Relaxed surfaces of AuGe6P6 (C2/m)

Miller indices refer to the conventional cell with roughly a = 21.4 Å, b = 3.7 Å, c = 7.8 Å, beta = 113.3°. A slab's termination, or an adsorbate's site, needn't be the most stable one. Unless it was free, the lattice is the bulk crystal's, which may come from another functional.

A (001) slab (4 Au, 24 Ge and 24 P atoms), relaxed in r2SCAN:
52
Lattice="7.2387 0 0 1.8097 10.8814 0 0 0 28.8404" pbc="T T F"
Au 1.798 0.831 8.252
P 1.801 5.964 8.323
P 5.444 6.014 8.302
P 3.582 2.577 8.958
P 7.273 2.559 8.967
P 7.249 9.316 9.028
P 3.616 9.427 9.006
Ge 3.624 7 9.38
Ge 7.239 6.998 9.418
Ge 5.428 4.026 9.545
Ge 1.805 3.989 9.573
Ge 1.805 9.842 10.443
Ge 5.44 9.833 10.433
Ge 3.628 1.353 11
Ge 7.226 1.353 11.006
Ge 3.618 6.986 11.881
Ge 7.247 7.029 11.901
Ge 1.813 4.062 12.039
Ge 5.418 4.111 12.016
P 1.808 1.747 12.449
P 5.427 1.794 12.447
P 1.825 8.444 12.404
P 5.421 8.435 12.402
P 3.597 5.041 13.212
P 7.253 5.065 13.171
Au 1.815 9.603 14.424
Au 5.423 9.602 14.417
P 1.832 3.282 15.629
P 5.415 3.258 15.669
P 7.241 6.53 16.393
P 3.621 6.576 16.392
P 1.818 10.769 16.439
P 5.414 10.761 16.437
Ge 7.25 4.213 16.824
Ge 3.616 4.261 16.801
Ge 5.421 1.294 16.939
Ge 1.811 1.337 16.96
Ge 1.801 6.97 17.84
Ge 5.442 6.97 17.834
Ge 1.799 9.371 18.407
Ge 5.434 9.363 18.398
Ge 3.624 4.334 19.268
Ge 7.24 4.297 19.295
Ge 5.429 1.325 19.422
Ge 1.805 1.323 19.461
P 3.623 9.778 19.835
P 7.228 9.888 19.812
P 1.847 5.746 19.883
P 5.395 5.764 19.874
P 7.224 2.309 20.539
P 3.628 2.359 20.518
Au 3.631 7.492 20.588

A (001) slab (2 Au, 12 Ge and 12 P atoms), relaxed in r2SCAN with the first 10 atoms held:
26
Lattice="3.6193 0 0 1.8097 10.8814 0 0 0 27.6004" pbc="T T F"
P 1.81 8.375 11.212
P 1.81 1.657 11.272
P 3.619 4.973 11.94
Au 1.81 9.602 13.18
P 1.81 3.35 14.42
P 3.619 6.666 15.088
P 1.81 10.83 15.148
Ge 3.619 4.357 15.535
Ge 1.81 1.372 15.661
Ge 1.81 7.141 16.513
P 1.81 5.897 7.134
P 3.619 2.532 7.789
P 3.62 9.215 7.805
Ge 3.619 6.912 8.235
Ge 1.81 3.905 8.386
Ge 1.81 9.727 9.22
Ge 3.619 1.249 9.814
Ge 3.619 6.95 10.703
Ge 1.81 3.967 10.836
Ge 1.81 9.501 17.126
Ge 3.62 4.45 18.01
Ge 1.81 1.463 18.165
P 1.809 5.965 18.589
P 3.619 9.938 18.559
P 3.62 2.463 19.253
Au 3.618 7.627 19.319
